Relaxed structures: Pm-3m AuZn(100) on P4/mmm TlAlF4(001)

5 cells of AuZn(100) on 4 of TlAlF4(001), with [02-1] along [010]; the film is strained by +3.2% and +3.2% in the plane and −5.6% along its normal. The learned potential PET-MAD placed the film on the substrate, for up to three pairs of terminations. DFT then relaxed up to 6 Å on each side of the interface, with the rest of the substrate held and the rest of the film rigid, and the same atoms of each slab alone.

The interface (12 Al, 20 Au, 48 F, 12 Tl and 20 Zn atoms), relaxed in r2SCAN+rVV10:
112
Lattice="0 7.2459 0 -7.2459 0 0 0 0 44.8" pbc="T T F"
Tl -7.242 0.002 7.263
Tl -3.619 3.625 7.263
F -5.442 1.823 8.153
F -1.806 1.79 8.154
F -5.429 5.413 8.154
F -1.819 5.446 8.153
F -5.143 0 9.917
F -7.244 1.495 9.927
Al -5.433 1.812 9.918
Al -1.81 1.812 9.918
F -3.621 2.133 9.909
F -1.52 3.623 9.917
F -3.621 5.118 9.927
Al -5.433 5.435 9.918
Al -1.81 5.435 9.918
F -7.244 5.756 9.909
F -2.109 0 9.952
F -5.732 3.623 9.952
F -5.422 1.8 11.684
F -1.814 1.827 11.685
F -1.799 5.423 11.684
F -5.437 5.45 11.685
Tl -3.623 0 13.054
Tl 0 0 13.054
Tl -3.623 3.623 13.054
Tl 0 3.623 13.054
F -5.434 1.812 14.414
F -1.812 1.812 14.414
F -5.434 5.434 14.414
F -1.812 5.434 14.414
F -5.434 0 16.186
F -1.812 0 16.186
Al -5.434 1.812 16.186
F -3.623 1.812 16.186
Al -1.812 1.812 16.186
F 0 1.812 16.186
F -5.434 3.623 16.186
F -1.812 3.623 16.186
Al -5.434 5.434 16.186
F -3.623 5.434 16.186
Al -1.812 5.434 16.186
F 0 5.434 16.186
F -5.434 1.812 17.958
F -1.812 1.812 17.958
F -5.434 5.434 17.958
F -1.812 5.434 17.958
Tl -3.623 0 19.317
Tl 0 0 19.317
Tl -3.623 3.623 19.317
Tl 0 3.623 19.317
F -5.451 1.722 20.683
F -1.814 1.864 20.685
F -1.802 5.379 20.685
F -5.471 5.516 20.688
F -5.143 3.62 22.315
F -1.524 0 22.371
F -3.621 1.492 22.439
Al -5.43 1.811 22.447
F -3.624 5.75 22.422
Al -1.811 1.811 22.451
F -7.243 2.125 22.457
F -2.099 3.623 22.495
F -0.001 5.118 22.476
Al -5.434 5.43 22.452
Al -1.813 5.435 22.452
F -5.712 7.245 22.546
F -1.811 1.759 24.213
F -5.405 1.915 24.206
F -5.398 5.324 24.21
F -1.839 5.497 24.211
Tl -3.653 0 25.056
Tl -0.007 3.595 25.056
Au -0.877 5.42 27.308
Au -1.9 0.854 27.41
Au -5.394 6.366 27.394
Au -6.454 1.927 27.483
Au -4.038 3.66 27.458
Zn -1.641 3.124 28.536
Zn -3.076 5.818 28.63
Zn -4.236 1.35 28.687
Zn -6.113 4.273 28.847
Zn -0.063 7.207 29.017
Au -2.325 0.633 30.345
Au -0.999 4.972 30.302
Au -5.078 6.481 30.3
Au -6.727 2.193 30.373
Au -3.771 3.602 30.375
Zn -4.511 1.452 31.729
Zn -5.949 4.361 31.735
Zn -0.103 7.17 31.709
Zn -1.65 2.82 31.767
Zn -3.035 5.739 31.825
Au -2.319 0.692 33.309
Au -6.667 2.141 33.309
Au -3.768 3.59 33.309
Au -0.87 5.039 33.309
Au -5.218 6.488 33.309
Zn -4.494 1.417 34.715
Zn -1.595 2.867 34.715
Zn -5.943 4.316 34.715
Zn -3.045 5.765 34.715
Zn -0.146 7.214 34.715
Au -2.323 0.69 36.314
Au -6.671 2.139 36.314
Au -3.772 3.588 36.314
Au -0.874 5.037 36.314
Au -5.222 6.487 36.314
Zn -4.499 1.416 37.51
Zn -1.6 2.865 37.51
Zn -5.948 4.314 37.51
Zn -3.049 5.764 37.51
Zn -0.151 7.213 37.51

The strained slab of Pm-3m AuZn(100) alone (20 Au and 20 Zn atoms), relaxed in r2SCAN+rVV10:
40
Lattice="0 7.2459 0 -7.2459 0 0 0 0 24" pbc="T T F"
Au -4.189 3.707 6.877
Au -2.556 0.357 7.035
Au -6.841 2.66 6.989
Au -5.223 6.371 7.032
Au -0.779 5.258 7.179
Zn -1.944 2.821 7.98
Zn -0.14 0.338 8.132
Zn -4.668 1.456 8.143
Zn -3.092 5.561 8.5
Zn -5.978 4.424 8.691
Au -2.337 0.716 9.878
Au -3.708 3.398 9.906
Au -5.246 6.657 9.93
Au -6.62 2.101 9.961
Au -0.966 4.952 10.034
Zn -3.131 5.75 11.336
Zn -0.222 7.184 11.338
Zn -1.569 2.779 11.4
Zn -5.911 4.339 11.351
Zn -4.478 1.403 11.46
Au -2.335 0.667 12.933
Au -6.682 2.116 12.933
Au -3.784 3.566 12.933
Au -0.885 5.015 12.933
Au -5.233 6.464 12.933
Zn -4.509 1.393 14.339
Zn -1.611 2.842 14.339
Zn -5.958 4.292 14.339
Zn -3.06 5.741 14.339
Zn -0.162 7.19 14.339
Au -2.339 0.665 15.938
Au -6.686 2.115 15.938
Au -3.788 3.564 15.938
Au -0.89 5.013 15.938
Au -5.237 6.462 15.938
Zn -4.514 1.392 17.134
Zn -1.616 2.841 17.134
Zn -5.963 4.29 17.134
Zn -3.065 5.739 17.134
Zn -0.167 7.189 17.134

The interface (12 Al, 20 Au, 48 F, 12 Tl and 20 Zn atoms), relaxed in r2SCAN+rVV10:
112
Lattice="0 7.2459 0 -7.2459 0 0 0 0 44.8" pbc="T T F"
Tl -7.242 0.002 7.245
Tl -3.619 3.625 7.245
F -5.442 1.823 8.135
F -1.806 1.79 8.136
F -5.429 5.413 8.136
F -1.819 5.446 8.135
F -5.143 0 9.898
F -2.109 0 9.934
F -7.244 1.495 9.909
Al -5.433 1.812 9.899
Al -1.81 1.812 9.9
F -3.621 2.133 9.891
F -5.732 3.623 9.934
F -1.52 3.623 9.898
F -3.621 5.118 9.909
Al -5.433 5.435 9.9
Al -1.81 5.435 9.899
F -7.244 5.756 9.891
F -5.422 1.8 11.666
F -1.814 1.827 11.667
F -1.799 5.423 11.666
F -5.437 5.45 11.667
Tl -3.623 0 13.036
Tl 0 0 13.036
Tl -3.623 3.623 13.036
Tl 0 3.623 13.036
F -5.434 1.812 14.395
F -1.812 1.812 14.395
F -5.434 5.434 14.395
F -1.812 5.434 14.395
F -5.434 0 16.168
F -1.812 0 16.168
Al -5.434 1.812 16.168
F -3.623 1.812 16.168
Al -1.812 1.812 16.168
F 0 1.812 16.168
F -5.434 3.623 16.168
F -1.812 3.623 16.168
Al -5.434 5.434 16.168
F -3.623 5.434 16.168
Al -1.812 5.434 16.168
F 0 5.434 16.168
F -5.434 1.812 17.94
F -1.812 1.812 17.94
F -5.434 5.434 17.94
F -1.812 5.434 17.94
Tl -3.623 0 19.299
Tl 0 0 19.299
Tl -3.623 3.623 19.299
Tl 0 3.623 19.299
F -5.544 5.493 20.634
F -5.399 1.728 20.676
F -1.816 1.775 20.674
F -1.671 5.446 20.682
F -3.611 5.148 22.226
F -5.716 3.607 22.318
F -7.244 1.514 22.436
Al -5.423 1.793 22.441
Al -1.803 1.787 22.443
F -3.604 2.061 22.443
F -1.5 3.589 22.433
Al -5.419 5.412 22.382
Al -1.8 5.406 22.441
F -5.13 7.219 22.487
F -2.09 7.226 22.477
F -7.226 5.671 22.561
F -5.269 5.306 24.141
F -5.436 1.876 24.188
F -1.95 5.366 24.184
F -1.804 1.81 24.259
Tl -7.068 3.775 25.073
Tl -3.765 7.034 25.101
Zn -1.875 1.885 26.366
Au -6.857 1.124 27.417
Zn -2.036 4.31 27.444
Zn -4.989 2.893 27.594
Zn -6.744 5.826 27.696
Au -1.905 6.821 27.809
Zn -4.549 0.373 28.013
Au -4.279 5.167 28.6
Au -2.765 2.18 28.817
Au -7.166 3.568 28.946
Zn -0.411 1.152 29.983
Zn -2.031 4.449 30.201
Zn -3.224 7.164 30.215
Zn -4.816 2.978 30.319
Zn -6.3 5.772 30.294
Au -5.487 0.737 31.587
Au -2.572 2.132 31.745
Au -1.15 6.497 31.708
Au -7.013 3.528 31.78
Au -4.086 5.126 31.765
Zn -0.447 1.433 33.225
Zn -4.795 2.882 33.225
Zn -1.896 4.331 33.225
Zn -6.244 5.78 33.225
Zn -3.345 7.229 33.225
Au -5.521 0.706 34.669
Au -2.623 2.155 34.669
Au -6.971 3.604 34.669
Au -4.072 5.054 34.669
Au -1.174 6.503 34.669
Zn -0.456 1.428 36.301
Zn -4.803 2.877 36.301
Zn -1.905 4.326 36.301
Zn -6.253 5.776 36.301
Zn -3.354 7.225 36.301
Au -5.531 0.701 37.596
Au -2.633 2.15 37.596
Au -6.98 3.6 37.596
Au -4.082 5.049 37.596
Au -1.183 6.498 37.596

The strained slab of Pm-3m AuZn(100) alone (20 Au and 20 Zn atoms), relaxed in r2SCAN+rVV10:
40
Lattice="0 7.2459 0 -7.2459 0 0 0 0 24" pbc="T T F"
Zn -1.527 1.875 6.653
Zn -1.95 4.31 7.239
Au -6.472 0.944 7.356
Zn -4.055 0.332 7.458
Zn -4.841 2.906 7.471
Zn -6.521 5.667 7.509
Au -1.626 6.773 7.887
Au -4.118 5.192 8.499
Au -7.13 3.424 8.659
Au -2.764 2.25 8.921
Zn -0.322 1.08 9.79
Zn -1.872 4.554 10.004
Zn -6.257 5.673 10.124
Zn -3.292 7.182 10.114
Zn -4.922 2.891 10.209
Au -5.529 0.644 11.53
Au -7.058 3.523 11.633
Au -4.029 5.031 11.621
Au -1.107 6.519 11.595
Au -2.574 2.096 11.704
Zn -0.432 1.392 13.114
Zn -4.779 2.841 13.114
Zn -1.881 4.29 13.114
Zn -6.229 5.74 13.114
Zn -3.33 7.189 13.114
Au -5.506 0.665 14.558
Au -2.608 2.115 14.558
Au -6.955 3.564 14.558
Au -4.057 5.013 14.558
Au -1.159 6.462 14.558
Zn -0.441 1.387 16.19
Zn -4.788 2.837 16.19
Zn -1.89 4.286 16.19
Zn -6.237 5.735 16.19
Zn -3.339 7.184 16.19
Au -5.516 0.66 17.485
Au -2.618 2.11 17.485
Au -6.965 3.559 17.485
Au -4.067 5.008 17.485
Au -1.168 6.457 17.485
